Relaxed structures from a DFT study of interstitial O in amorphous In-Zn oxide (In:Zn = 1:1)

They can include metastable forms and reference structures, such as a clean host or a free molecule. Learned potentials proposed many of the starting structures, and made any amorphous part.

A periodic cell (In36O91Zn36), relaxed in r2SCAN:
163
Lattice="12.7925 0 0 0 12.7925 0 0 0 12.7925" pbc="T T T"
Zn 8.817 9.835 0.186
O 2.917 3.961 0.33
O 8.498 5.884 0.438
In 12.548 0.893 0.644
O 11.315 6.357 0.634
O 1.794 1.351 0.654
Zn 4.804 3.364 0.671
In 6.644 6.798 0.715
In 0.09 8.144 0.662
O 8.63 2.635 0.862
O 11.926 3.065 0.859
O 7.256 8.918 0.931
In 5.741 12.577 0.926
O 1.32 6.518 1.131
O 3.773 11.974 1.08
O 10.563 0.642 1.232
O 7.724 0.01 1.326
Zn 12.537 4.991 1.335
O 1.324 10.153 1.263
In 3.334 9.855 1.943
Zn 9.719 6.134 1.976
O 9.44 10.151 1.977
Zn 7.386 1.872 2.204
In 10.333 2.673 2.213
Zn 2.326 3.544 2.205
In 2.496 0.221 2.352
O 5.863 3.128 2.391
O 12.214 8.647 2.535
In 9.496 12.16 2.525
O 0.456 12.603 2.453
O 5.993 6.777 2.676
O 0.776 4.52 2.882
O 10.139 4.596 3.043
Zn 2.065 6.377 3.002
O 8.925 7.566 3.024
Zn 10.435 8.786 3.004
In 7.569 9.432 2.965
O 5.388 9.896 2.977
In 0.183 10.518 3.02
O 3.097 8.077 3.086
O 5.752 0.243 3.22
O 2.893 2.006 3.288
O 8.845 1.322 3.42
O 3.492 4.846 3.356
In 5.595 4.995 3.54
O 2.932 11.4 3.724
O 11.232 11.678 3.817
In 4.851 1.982 3.996
O 11.582 2.135 3.961
Zn 12.445 0.44 4.127
O 8.305 11.249 4.098
In 4.889 8.137 4.193
Zn 4.86 11.407 4.173
Zn 0.061 3.599 4.4
Zn 7.202 12.72 4.568
Zn 10.084 4.896 4.923
O 7.062 8.565 4.899
O 0.789 9.745 4.908
Zn 9.859 1.757 4.974
Zn 8.836 7.634 5.007
O 10.266 9.101 4.984
O 5.657 3.585 5.11
O 1.633 6.315 5.132
O 4.924 6.32 5.304
In 3.143 4.851 5.448
In 10.022 11.148 5.457
O 0.919 0.11 5.643
O 4.114 0.834 5.589
O 1.624 3.347 5.676
O 3.715 9.375 5.709
Zn 2.331 1.528 5.754
O 9.146 3.34 5.837
In 2.24 11.163 5.755
O 5.936 11.392 5.803
O 11.794 4.345 5.919
Zn 11.966 9.122 5.9
In 1.904 8.159 6.035
O 7.275 1.046 6.137
O 9.603 6.332 6.062
O 10.324 0.44 6.319
Zn 0.244 5.719 6.454
In 7.131 3.164 6.578
In 7.037 9.792 6.577
O 12.494 7.552 6.931
Zn 12.229 0.142 7.049
O 11.607 10.853 6.952
O 8.618 11.001 7.047
In 5.385 0.172 7.138
In 5.49 6.254 7.318
In 10.614 3.227 7.39
O 3.849 4.714 7.412
O 1.731 9.864 7.462
In 8.581 0.284 7.642
Zn 0.939 3.122 7.597
O 7.171 4.984 7.6
O 3.142 7.424 7.644
O 3.709 11.699 7.701
O 2.414 1.805 7.805
In 10.612 6.935 7.784
O 5.926 8.473 7.756
In 3.856 9.46 7.905
O 5.754 2.234 7.991
O 12.169 2.012 8.097
O 9.575 8.649 8.17
O 0.959 5.003 8.255
Zn 0.225 10.475 8.405
Zn 10.183 10.51 8.389
O 8.902 2.404 8.502
In 3.92 2.96 8.596
O 10.494 4.94 8.569
O 0.577 12.393 8.681
O 6.758 12.619 8.839
In 2.841 5.915 9.043
In 2.606 0.079 9.071
In 8.422 4.709 9.293
O 9.613 12.273 9.323
O 5.136 6.271 9.403
Zn 12.387 5.254 9.654
O 11.673 10.161 9.722
In 6.043 8.085 9.941
Zn 8.988 8.435 9.945
O 4.258 1.2 10.024
In 6.306 1.653 10.036
O 11.441 6.921 10.035
O 4.203 9.325 9.964
In 12.596 0.885 10.099
Zn 9.528 1.426 10.076
O 3.493 4.151 10.245
O 8.344 6.611 10.258
O 7.484 9.567 10.286
O 6.863 3.694 10.468
Zn 12.346 8.514 10.487
In 7.735 11.621 10.529
O 1.652 1.683 10.594
Zn 5.279 4.993 10.861
O 2.443 6.647 10.939
O 2.641 11.846 11.019
O 7.923 0.973 11.144
O 11.048 1.632 11.175
O 9.656 4.271 11.21
O 0.174 4.353 11.229
Zn 4.254 10.861 11.197
Zn 1.89 3.49 11.291
Zn 11.058 11.115 11.341
Zn 2.974 8.397 11.379
O 1.024 8.981 11.635
In 10.04 6.332 11.689
Zn 11.349 3.452 11.811
O 5.642 7.585 11.903
O 9.87 8.522 11.911
O 5.994 11.36 11.926
O 12.609 12.201 11.868
In 3.192 0.909 11.972
O 9.286 11.435 12.002
O 11.216 9.097 12.186
Zn 1.28 10.881 12.183
In 7.86 4.008 12.377
Zn 2.378 5.728 12.565
Zn 5.79 9.435 12.636
Zn 9.016 0.658 12.748
O 5.043 1.564 12.743
O 5.89 4.834 12.735
O 3.838 9.485 12.73

A periodic cell (In36O91Zn36), relaxed in HSE06:
163
Lattice="12.7925 0 0 0 12.7925 0 0 0 12.7925" pbc="T T T"
Zn 8.805 9.824 0.192
O 2.919 3.959 0.332
O 8.496 5.881 0.438
O 1.786 1.275 0.633
O 11.316 6.347 0.629
In 0.057 8.118 0.648
In 12.54 0.871 0.67
Zn 4.815 3.368 0.669
In 6.648 6.79 0.712
O 8.624 2.637 0.855
O 11.921 3.034 0.867
O 7.243 8.905 0.95
In 5.735 12.571 0.923
O 1.312 6.529 1.138
O 10.552 0.627 1.227
O 3.814 11.907 1.16
O 7.704 0.015 1.334
Zn 12.531 4.972 1.34
O 1.354 10.176 1.284
In 3.349 9.837 1.933
Zn 9.707 6.123 1.981
O 9.4 10.172 1.982
Zn 7.382 1.882 2.205
In 10.325 2.664 2.209
Zn 2.341 3.555 2.223
In 2.503 0.201 2.339
O 5.859 3.143 2.393
O 12.185 8.691 2.481
In 9.482 12.17 2.532
O 0.464 12.599 2.468
O 5.992 6.752 2.666
O 0.781 4.521 2.885
O 10.14 4.582 3.043
Zn 2.064 6.386 3.006
O 8.934 7.573 3.023
Zn 10.419 8.825 3.003
In 7.561 9.428 2.972
O 5.391 9.877 3.001
In 0.185 10.52 3.004
O 3.125 8.07 3.064
O 5.759 0.266 3.236
O 2.923 1.989 3.243
O 8.858 1.334 3.406
O 3.499 4.849 3.39
In 5.597 4.995 3.549
O 2.927 11.426 3.76
O 11.223 11.67 3.807
In 4.853 1.999 3.993
O 11.584 2.131 3.954
Zn 12.437 0.43 4.129
O 8.307 11.258 4.102
Zn 4.856 11.417 4.15
In 4.883 8.132 4.199
Zn 0.065 3.592 4.404
Zn 7.191 12.715 4.579
Zn 10.093 4.885 4.932
O 7.068 8.57 4.902
O 0.774 9.724 4.884
Zn 9.862 1.753 4.971
Zn 8.851 7.642 5.002
O 10.267 9.115 4.98
O 5.717 3.585 5.089
O 1.638 6.331 5.147
O 4.938 6.332 5.321
In 3.134 4.874 5.462
In 10.019 11.151 5.453
O 4.14 0.905 5.614
O 0.916 0.109 5.653
O 1.643 3.35 5.675
O 3.686 9.356 5.708
In 2.195 11.143 5.726
Zn 2.336 1.52 5.783
O 5.918 11.401 5.799
O 9.163 3.33 5.853
O 11.805 4.339 5.928
Zn 11.958 9.124 5.902
O 7.289 1.043 6.148
O 9.616 6.338 6.059
In 1.884 8.162 6.062
O 10.316 0.425 6.312
Zn 0.245 5.722 6.467
In 7.151 3.156 6.571
In 7.009 9.807 6.559
O 12.477 7.551 6.935
O 11.599 10.858 6.949
O 8.607 10.981 7.028
In 5.388 0.179 7.131
Zn 12.227 0.16 7.059
In 5.535 6.236 7.312
In 10.619 3.227 7.399
O 3.867 4.734 7.404
O 1.717 9.902 7.437
In 8.581 0.262 7.631
Zn 0.942 3.128 7.593
O 7.193 4.965 7.606
O 3.075 7.462 7.687
O 5.898 8.493 7.737
O 3.731 11.712 7.725
O 2.428 1.822 7.824
In 10.604 6.924 7.791
In 3.832 9.481 7.885
O 5.763 2.247 7.979
O 12.17 2.017 8.084
O 9.595 8.631 8.207
O 0.978 5.007 8.263
Zn 0.219 10.521 8.399
Zn 10.181 10.492 8.384
O 8.916 2.387 8.499
In 3.938 2.975 8.579
O 10.497 4.936 8.564
O 0.603 12.423 8.695
O 6.756 12.623 8.824
In 2.858 5.926 9.043
In 2.635 0.095 9.072
In 8.445 4.686 9.298
O 9.578 12.245 9.311
O 5.152 6.291 9.375
Zn 12.41 5.262 9.664
O 11.684 10.184 9.724
In 5.958 8.138 9.921
Zn 8.921 8.395 9.947
O 4.154 9.35 9.948
O 4.283 1.227 10.022
In 6.334 1.661 9.991
O 11.454 6.91 10.048
In 12.633 0.887 10.12
Zn 9.528 1.385 10.066
O 3.517 4.163 10.219
O 7.443 9.567 10.248
O 8.394 6.559 10.267
O 6.888 3.686 10.464
Zn 12.313 8.531 10.484
In 7.716 11.611 10.518
O 1.672 1.705 10.586
Zn 5.31 5.007 10.838
O 2.481 6.634 10.947
O 2.647 11.877 11.034
O 7.91 0.954 11.128
O 11.062 1.623 11.134
O 0.177 4.348 11.237
O 9.671 4.261 11.227
Zn 4.238 10.861 11.22
Zn 1.905 3.52 11.268
Zn 11.042 11.117 11.345
Zn 2.924 8.414 11.367
In 10.051 6.318 11.687
O 0.991 8.98 11.661
Zn 11.359 3.425 11.811
In 3.189 0.945 11.947
O 5.691 7.578 11.88
O 9.866 8.505 11.927
O 5.99 11.348 11.931
O 12.596 12.203 11.88
O 9.258 11.419 11.987
O 11.177 9.079 12.176
Zn 1.273 10.893 12.206
In 7.876 4.016 12.373
Zn 2.39 5.742 12.59
Zn 5.796 9.42 12.628
O 5.907 4.827 12.716
O 3.843 9.46 12.72
Zn 8.985 0.647 12.752
O 4.997 1.541 12.79

A periodic cell (In36O91Zn36, charge -1, net moment 1 μB), relaxed in r2SCAN:
163
Lattice="12.7925 0 0 0 12.7925 0 0 0 12.7925" pbc="T T T"
Zn 2.711 5.963 0.025
Zn 9.079 9.736 0.143
O 2.912 4.035 0.357
O 8.329 6.016 0.448
Zn 4.769 3.4 0.619
In 12.553 0.971 0.669
O 11.211 6.316 0.672
In 6.366 6.914 0.725
In 12.696 7.883 0.702
O 1.782 1.521 0.764
O 11.849 3.107 0.85
O 3.989 7.314 0.845
O 3.802 12.368 0.809
In 5.786 12.739 0.787
O 8.594 2.726 0.891
O 7.308 8.954 0.868
O 1.224 6.391 1.222
O 7.73 0.076 1.32
O 10.558 0.713 1.251
Zn 12.549 4.915 1.314
O 1.731 10.373 1.396
In 3.463 9.273 1.805
O 9.491 10.2 1.947
Zn 9.556 6.15 1.993
Zn 2.224 3.306 2.131
Zn 7.377 1.907 2.235
In 2.515 0.086 2.328
In 10.294 2.723 2.253
O 5.79 3.073 2.339
O 12.245 8.803 2.449
O 0.445 12.623 2.441
In 9.517 12.199 2.524
O 6.086 6.727 2.781
O 0.758 4.381 2.893
In 7.6 9.463 2.885
O 5.309 9.764 2.943
O 8.989 7.675 3.028
In 0.377 10.551 3.021
O 10.033 4.641 3.077
Zn 1.995 6.151 3.055
Zn 10.497 8.914 3.07
O 5.702 0.171 3.216
O 8.834 1.348 3.424
O 2.844 1.881 3.35
O 3.453 4.722 3.39
O 3.003 7.925 3.445
In 5.547 4.926 3.535
O 11.251 11.679 3.816
O 2.899 11.501 3.9
In 4.813 1.916 4
O 11.544 2.144 3.983
Zn 12.438 0.453 4.129
O 8.315 11.257 4.069
Zn 4.807 11.277 4.163
In 5.038 8.066 4.264
Zn 0.007 3.609 4.467
Zn 7.137 12.673 4.584
O 7.1 8.637 4.858
O 0.832 9.722 4.924
Zn 9.823 1.764 4.998
Zn 10 4.938 4.963
Zn 8.868 7.691 4.994
O 10.328 9.119 5.032
O 5.701 3.519 5.068
O 1.536 6.236 5.17
O 4.885 6.243 5.306
In 3.073 4.78 5.471
In 10.054 11.17 5.455
In 2.161 8.15 5.638
O 0.853 0.13 5.691
O 4.126 0.984 5.731
O 1.549 3.317 5.722
O 3.869 9.412 5.732
Zn 2.291 1.516 5.765
O 9.103 3.348 5.843
O 5.923 11.414 5.793
O 11.742 4.419 5.94
In 2.221 11.223 5.88
Zn 12.05 9.114 5.99
O 7.256 1.037 6.147
O 9.439 6.346 6.109
O 10.319 0.46 6.345
In 7.086 3.134 6.615
Zn 0.172 5.827 6.555
In 7.043 9.824 6.568
O 11.617 10.863 6.978
O 8.617 11.058 7.024
Zn 12.2 0.173 7.103
O 12.28 7.548 7.059
In 5.382 0.186 7.197
In 5.402 6.185 7.31
In 10.582 3.281 7.385
O 3.777 4.665 7.424
O 3.139 7.38 7.531
O 1.72 9.858 7.475
Zn 0.914 3.18 7.638
O 7.098 4.96 7.613
In 8.572 0.325 7.66
O 5.99 8.407 7.671
O 3.676 11.698 7.685
In 10.422 6.976 7.85
O 2.311 1.792 7.861
In 3.816 9.388 7.923
O 12.13 2.08 8.139
O 5.74 2.243 8.101
O 9.409 8.727 8.23
O 0.921 5.054 8.312
Zn 10.166 10.531 8.352
O 8.877 2.437 8.473
Zn 0.224 10.466 8.459
In 3.854 2.921 8.623
O 10.391 4.955 8.588
O 0.498 12.424 8.747
O 6.781 12.657 8.863
In 2.549 0.028 9.076
In 2.792 5.984 9.083
In 8.345 4.715 9.303
O 9.66 12.319 9.35
O 5.075 6.292 9.386
Zn 12.315 5.32 9.675
In 6.344 7.969 9.738
O 11.609 10.242 9.756
O 4.4 9.348 9.9
O 4.169 1.113 9.992
O 11.311 6.921 10.043
In 12.633 1.072 10.109
Zn 9.499 1.546 10.059
O 8.21 6.717 10.089
Zn 9.076 8.615 10.089
In 6.184 1.654 10.232
O 3.444 4.184 10.238
O 7.467 9.649 10.444
O 6.821 3.725 10.511
In 7.801 11.715 10.523
O 1.654 1.809 10.704
Zn 11.914 8.599 10.685
Zn 5.225 4.975 10.812
O 2.559 6.775 11.03
O 2.554 11.812 11.014
Zn 4.24 10.925 11.089
Zn 11.014 11.491 11.14
O 7.957 1.051 11.155
O 11.005 1.694 11.173
O 0.086 4.372 11.223
O 9.55 4.382 11.248
Zn 1.863 3.651 11.409
Zn 3.803 8.122 11.478
In 9.867 6.445 11.718
O 5.776 7.709 11.705
Zn 11.242 3.534 11.813
O 10.058 8.555 11.78
O 5.998 11.582 11.774
O 12.626 12.309 11.893
In 3.151 0.934 12
O 0.427 9.102 11.961
O 9.329 11.491 12.028
Zn 6.191 9.638 12.263
Zn 1.245 10.856 12.272
O 5.187 1.738 12.438
In 7.764 4.1 12.436
O 4.12 9.659 12.643
O 5.79 4.934 12.716
Zn 9.035 0.739 12.759

A periodic cell (In36O91Zn36, charge -1, net moment 1 μB), relaxed in HSE06:
163
Lattice="12.7925 0 0 0 12.7925 0 0 0 12.7925" pbc="T T T"
Zn 2.696 5.965 0.002
Zn 9.053 9.741 0.13
O 2.92 4.035 0.345
O 8.349 6.004 0.446
Zn 4.785 3.404 0.612
In 12.548 0.952 0.691
O 11.227 6.318 0.677
In 6.405 6.89 0.716
In 12.698 7.878 0.718
O 1.767 1.505 0.768
O 11.841 3.089 0.85
O 3.803 12.381 0.832
In 5.777 12.751 0.77
O 8.597 2.727 0.882
O 4.035 7.247 0.922
O 7.287 8.937 0.87
O 1.235 6.403 1.223
O 7.702 0.089 1.333
O 10.553 0.702 1.252
Zn 12.542 4.905 1.323
O 1.748 10.368 1.42
In 3.479 9.28 1.788
O 9.453 10.227 1.936
Zn 9.566 6.149 2.003
Zn 2.22 3.296 2.113
Zn 7.379 1.923 2.236
In 10.292 2.716 2.249
In 2.52 0.097 2.343
O 5.787 3.082 2.34
O 12.232 8.84 2.426
In 9.507 12.212 2.535
O 0.457 12.61 2.456
O 6.106 6.699 2.772
O 0.766 4.379 2.89
In 7.601 9.469 2.873
O 5.303 9.762 2.935
O 9.002 7.697 3.008
In 0.394 10.548 3.024
O 10.041 4.629 3.075
Zn 2.003 6.138 3.053
Zn 10.489 8.967 3.059
O 5.695 0.185 3.241
O 2.875 1.89 3.326
O 8.849 1.363 3.414
O 3.47 4.732 3.421
O 3.032 7.93 3.427
In 5.557 4.92 3.545
O 11.239 11.676 3.814
O 2.894 11.545 3.942
In 4.821 1.93 4.008
O 11.549 2.142 3.976
Zn 12.43 0.442 4.133
O 8.316 11.263 4.068
In 5.06 8.05 4.234
Zn 4.799 11.275 4.16
Zn 0.009 3.607 4.472
Zn 7.124 12.664 4.594
O 7.1 8.653 4.838
O 0.849 9.712 4.917
Zn 9.831 1.758 5
O 5.773 3.513 5.045
Zn 10.004 4.922 4.971
Zn 8.883 7.709 4.969
O 10.34 9.133 5.024
O 1.547 6.256 5.167
O 4.903 6.258 5.311
In 3.069 4.802 5.478
In 10.051 11.168 5.457
In 2.2 8.158 5.594
O 0.85 0.141 5.705
O 1.561 3.333 5.724
O 3.887 9.404 5.728
O 4.145 1.068 5.766
Zn 2.294 1.524 5.803
O 5.907 11.419 5.802
O 9.119 3.335 5.859
In 2.196 11.234 5.894
O 11.748 4.418 5.958
Zn 12.059 9.117 5.993
O 9.43 6.356 6.083
O 7.26 1.029 6.158
O 10.309 0.437 6.34
In 7.015 9.827 6.549
In 7.106 3.122 6.619
Zn 0.178 5.843 6.553
O 11.616 10.861 6.981
O 8.604 11.03 7.007
Zn 12.191 0.186 7.114
O 12.25 7.542 7.058
In 5.378 0.193 7.195
In 5.439 6.186 7.299
In 10.571 3.294 7.408
O 3.8 4.675 7.405
O 3.114 7.399 7.527
O 1.72 9.887 7.477
Zn 0.903 3.198 7.633
O 7.104 4.944 7.615
In 8.562 0.296 7.652
O 6.013 8.4 7.669
O 3.656 11.732 7.67
In 10.405 6.967 7.826
O 2.307 1.82 7.888
In 3.799 9.392 7.899
O 12.122 2.096 8.14
O 5.751 2.247 8.104
O 0.935 5.073 8.314
O 9.432 8.709 8.263
Zn 10.167 10.515 8.352
O 8.884 2.403 8.459
Zn 0.221 10.501 8.468
In 3.873 2.928 8.6
O 10.342 4.975 8.575
O 0.506 12.454 8.76
O 6.766 12.645 8.857
In 2.559 0.05 9.084
In 2.814 5.979 9.053
In 8.334 4.734 9.31
O 9.616 12.287 9.34
O 5.081 6.302 9.361
Zn 12.367 5.366 9.703
In 6.324 7.979 9.746
O 11.613 10.254 9.77
O 4.41 9.382 9.855
O 4.176 1.126 9.988
Zn 9.481 1.501 10.047
In 12.65 1.095 10.113
O 8.175 6.709 10.116
O 11.311 6.914 10.071
Zn 9.05 8.581 10.106
In 6.186 1.653 10.212
O 3.464 4.187 10.206
O 6.84 3.716 10.506
O 7.45 9.632 10.466
In 7.769 11.697 10.521
O 1.667 1.796 10.715
Zn 11.89 8.612 10.7
Zn 5.245 4.98 10.795
O 2.551 6.748 11.004
O 2.553 11.829 11.016
O 7.933 1.03 11.147
O 11.003 1.681 11.136
Zn 4.225 10.92 11.11
Zn 11.006 11.504 11.149
O 0.094 4.342 11.21
O 9.56 4.393 11.251
Zn 1.886 3.645 11.387
Zn 3.763 8.145 11.354
In 9.886 6.438 11.727
O 5.722 7.671 11.712
Zn 11.246 3.51 11.803
O 10.044 8.541 11.793
O 5.99 11.559 11.796
O 12.619 12.312 11.913
In 3.146 0.926 12.013
O 0.418 9.088 11.981
O 9.306 11.491 12.014
Zn 6.134 9.604 12.283
Zn 1.236 10.85 12.286
O 5.165 1.728 12.437
In 7.786 4.097 12.424
O 4.073 9.608 12.62
O 5.825 4.921 12.702
Zn 9.009 0.72 12.765

A periodic cell (In36O91Zn36, charge -2), relaxed in r2SCAN:
163
Lattice="12.7925 0 0 0 12.7925 0 0 0 12.7925" pbc="T T T"
Zn 2.785 5.976 0.076
Zn 9.052 9.74 0.142
O 2.904 4.013 0.351
O 8.293 6.037 0.446
Zn 4.758 3.387 0.611
In 12.555 0.959 0.693
O 11.204 6.335 0.672
In 6.252 6.905 0.746
In 12.707 7.896 0.716
O 1.767 1.531 0.794
O 3.784 12.412 0.811
In 5.778 12.723 0.783
O 8.601 2.739 0.88
O 11.85 3.117 0.853
O 4.066 7.182 0.91
O 7.295 8.962 0.869
O 1.221 6.39 1.214
O 7.72 0.095 1.325
O 10.56 0.719 1.252
Zn 12.543 4.933 1.319
O 1.801 10.255 1.376
In 3.526 9.083 1.696
O 9.494 10.219 1.938
Zn 9.521 6.17 1.986
Zn 2.206 3.294 2.117
Zn 7.382 1.921 2.22
In 10.295 2.737 2.251
O 5.78 3.054 2.332
In 2.534 0.104 2.352
O 0.468 12.559 2.438
O 12.277 8.816 2.473
In 9.511 12.211 2.533
O 6.211 6.701 2.845
O 0.76 4.383 2.89
In 7.606 9.454 2.878
O 5.301 9.724 2.94
Zn 2.04 6.152 3.025
O 9.036 7.711 3.029
In 0.535 10.498 3.036
O 10.021 4.657 3.069
Zn 10.528 8.98 3.08
O 5.645 0.127 3.216
O 8.842 1.377 3.408
O 2.835 1.893 3.375
O 3.458 4.706 3.394
In 5.548 4.919 3.527
O 2.995 7.914 3.498
O 11.221 11.703 3.827
O 2.831 11.506 3.932
In 4.817 1.907 3.999
O 11.561 2.135 3.969
Zn 12.44 0.424 4.116
O 8.3 11.258 4.065
In 5.063 8.035 4.25
Zn 4.743 11.197 4.17
Zn 0.008 3.613 4.465
Zn 7.079 12.633 4.579
O 7.113 8.64 4.856
Zn 9.834 1.761 4.985
Zn 9.992 4.945 4.957
Zn 8.888 7.703 4.986
O 10.337 9.135 5.048
O 0.837 9.706 4.973
O 5.719 3.511 5.053
O 1.518 6.219 5.177
O 4.868 6.233 5.308
In 3.057 4.777 5.468
In 10.049 11.184 5.462
In 2.192 8.129 5.6
O 0.836 0.139 5.706
O 4.123 1.017 5.744
O 1.534 3.315 5.729
O 3.867 9.439 5.741
Zn 2.281 1.518 5.767
O 9.103 3.345 5.83
O 5.892 11.405 5.792
O 11.733 4.423 5.931
In 2.194 11.23 5.932
Zn 12.046 9.119 6.027
O 7.239 1.029 6.126
O 9.427 6.348 6.109
O 10.311 0.483 6.359
In 7.087 3.128 6.606
Zn 0.161 5.836 6.561
In 7.037 9.825 6.56
O 11.612 10.882 6.995
O 8.602 11.07 7.015
Zn 12.188 0.189 7.119
O 12.253 7.544 7.082
In 5.37 0.191 7.198
In 5.407 6.174 7.303
In 10.578 3.281 7.374
O 3.771 4.665 7.416
O 3.124 7.386 7.518
O 1.709 9.887 7.537
In 8.551 0.335 7.649
Zn 0.91 3.191 7.648
O 7.103 4.953 7.601
O 6.01 8.376 7.636
O 3.655 11.728 7.678
O 2.3 1.801 7.87
In 10.393 6.977 7.862
In 3.803 9.388 7.917
O 5.743 2.249 8.098
O 12.123 2.093 8.154
O 9.412 8.75 8.22
O 0.917 5.063 8.313
Zn 10.154 10.558 8.364
O 8.87 2.447 8.465
Zn 0.208 10.486 8.5
In 3.855 2.927 8.617
O 10.391 4.951 8.582
O 0.481 12.445 8.768
O 6.769 12.667 8.859
In 2.538 0.04 9.086
In 2.79 6 9.09
In 8.344 4.711 9.297
O 9.639 12.337 9.33
O 5.073 6.294 9.37
Zn 12.301 5.323 9.669
In 6.345 7.99 9.707
O 11.585 10.254 9.778
O 4.455 9.375 9.851
O 4.162 1.127 9.986
Zn 9.502 1.544 10.044
O 8.234 6.724 10.043
O 11.298 6.922 10.049
In 12.63 1.092 10.132
Zn 9.074 8.629 10.08
In 6.177 1.658 10.242
O 3.446 4.186 10.231
O 7.477 9.67 10.422
O 6.821 3.732 10.502
In 7.807 11.73 10.519
O 1.653 1.82 10.723
Zn 11.897 8.596 10.689
Zn 5.223 4.991 10.806
O 2.569 6.763 11.038
O 2.56 11.824 11.012
O 7.963 1.066 11.149
Zn 4.252 10.921 11.063
O 10.989 1.689 11.186
O 0.069 4.343 11.193
Zn 11.047 11.467 11.209
O 9.546 4.394 11.25
Zn 1.865 3.682 11.408
Zn 3.856 8.082 11.507
In 9.841 6.46 11.727
O 5.832 7.696 11.665
Zn 11.228 3.536 11.822
O 10.04 8.568 11.777
O 6.018 11.611 11.76
O 12.654 12.307 11.916
In 3.143 0.947 12.007
O 0.386 9.13 11.969
O 9.336 11.503 12.032
Zn 6.186 9.636 12.248
Zn 1.304 10.835 12.29
O 5.193 1.733 12.426
In 7.758 4.118 12.435
O 4.162 9.694 12.59
O 5.782 4.905 12.706
Zn 9.036 0.748 12.757

A periodic cell (In36O91Zn36, charge -2), relaxed in HSE06:
163
Lattice="12.7925 0 0 0 12.7925 0 0 0 12.7925" pbc="T T T"
Zn 2.829 5.99 0.097
Zn 9.095 9.788 0.129
O 2.881 4.006 0.306
O 8.329 6 0.42
Zn 4.756 3.381 0.589
In 12.581 0.839 0.749
O 11.257 6.37 0.676
In 6.321 6.873 0.688
O 11.85 3.149 0.825
In 12.787 7.928 0.766
In 5.785 12.708 0.796
O 1.757 1.492 0.859
O 8.558 2.702 0.874
O 7.302 8.954 0.882
O 3.794 12.347 0.906
O 4.168 7.129 0.969
O 10.575 0.738 1.238
O 1.27 6.404 1.243
O 7.742 0.023 1.288
Zn 12.458 4.968 1.441
O 1.868 10.039 1.371
In 3.644 9.04 1.66
O 9.527 10.274 1.921
Zn 9.548 6.218 1.967
Zn 2.153 3.254 2.058
In 10.283 2.726 2.214
Zn 7.325 1.842 2.254
O 5.766 3.097 2.302
In 2.567 0.119 2.431
O 12.349 8.851 2.517
In 9.489 12.259 2.54
O 0.528 12.444 2.521
O 6.356 6.568 2.789
O 0.778 4.375 2.886
In 7.676 9.505 2.853
O 10.107 4.678 2.999
Zn 2.068 6.133 3.028
O 9.116 7.78 2.991
O 5.303 9.694 2.983
O 5.811 0.386 3.119
Zn 10.597 9.1 3.088
In 0.787 10.404 3.089
O 8.879 1.427 3.362
O 2.856 1.923 3.359
O 3.492 4.738 3.395
In 5.573 4.846 3.47
O 3.128 7.918 3.536
O 11.584 2.136 3.943
O 11.095 11.826 3.878
In 4.799 1.935 4.026
O 8.254 11.257 4.044
O 2.756 11.47 3.986
Zn 12.438 0.4 4.123
In 5.24 7.853 4.058
Zn 4.542 10.823 4.444
Zn 0.007 3.607 4.454
Zn 6.953 12.551 4.574
O 7.135 8.639 4.804
Zn 9.992 4.959 4.888
Zn 8.956 7.752 4.936
Zn 9.856 1.738 4.953
O 5.704 3.525 5.06
O 10.367 9.189 5.056
O 0.875 9.653 5.063
O 1.561 6.233 5.152
O 4.906 6.253 5.311
In 3.101 4.791 5.446
In 2.311 8.108 5.547
In 10.007 11.211 5.487
O 1.583 3.337 5.67
O 0.799 0.166 5.763
O 4.096 1.031 5.755
O 9.077 3.346 5.752
O 5.837 11.371 5.82
Zn 2.26 1.521 5.864
O 11.734 4.483 5.887
O 3.701 9.636 5.908
O 9.386 6.349 6.046
O 7.179 1.002 6.107
Zn 12.052 9.177 6.121
In 2.066 11.255 6.055
O 10.252 0.511 6.389
Zn 0.155 5.925 6.508
In 7.003 9.781 6.537
In 7.084 3.095 6.579
O 11.569 10.935 7.039
O 8.541 11.04 6.985
O 12.162 7.549 7.096
In 5.299 0.188 7.227
Zn 12.12 0.247 7.159
In 10.499 3.363 7.293
In 5.508 6.154 7.276
O 3.793 4.709 7.389
Zn 0.915 3.352 7.524
O 3.016 7.496 7.539
In 8.472 0.316 7.611
O 7.14 4.902 7.59
O 6.122 8.271 7.597
In 10.312 6.976 7.812
O 1.574 10.084 7.758
O 3.553 11.843 7.761
O 2.226 1.907 7.937
O 12.106 2.265 7.976
In 3.577 9.484 8.04
O 5.732 2.256 8.071
O 0.931 5.167 8.271
O 9.416 8.743 8.263
O 8.873 2.466 8.443
Zn 10.107 10.566 8.388
O 10.352 4.99 8.545
In 3.868 2.947 8.588
Zn 0.091 10.718 8.684
O 6.71 12.658 8.845
O 0.341 12.686 8.896
In 2.814 6.029 9.047
In 2.436 0.127 9.197
In 8.337 4.677 9.308
O 5.077 6.297 9.316
O 9.521 12.323 9.264
Zn 12.257 5.282 9.593
In 6.364 7.978 9.663
O 4.494 9.372 9.825
In 12.667 1.702 9.947
O 11.479 10.288 9.876
O 4.165 1.166 9.978
Zn 9.49 1.469 9.993
O 8.243 6.691 10.027
Zn 9.06 8.603 10.117
In 6.162 1.645 10.213
O 3.441 4.205 10.177
O 11.344 6.853 10.156
O 7.46 9.664 10.417
O 6.816 3.712 10.493
In 7.784 11.729 10.504
Zn 11.861 8.603 10.719
O 1.724 1.713 10.806
O 12.791 3.823 10.756
Zn 5.23 5 10.77
O 2.633 6.725 11.03
O 2.594 11.79 11.042
O 7.937 1.07 11.116
O 11.001 1.53 11.132
Zn 4.289 10.916 11.059
O 9.552 4.362 11.247
Zn 11.112 11.603 11.282
Zn 1.932 3.612 11.365
Zn 3.9 8.069 11.445
O 5.866 7.652 11.62
In 9.879 6.428 11.728
Zn 11.15 3.406 11.845
O 10.016 8.531 11.802
O 6.026 11.607 11.771
O 0.461 9.008 11.929
O 9.327 11.527 11.982
In 3.154 0.855 12.087
Zn 6.239 9.607 12.21
O 12.688 12.078 12.217
Zn 1.32 10.734 12.331
In 7.76 4.082 12.425
O 5.142 1.682 12.469
O 4.226 9.642 12.556
Zn 9.014 0.724 12.739
O 5.798 4.886 12.668
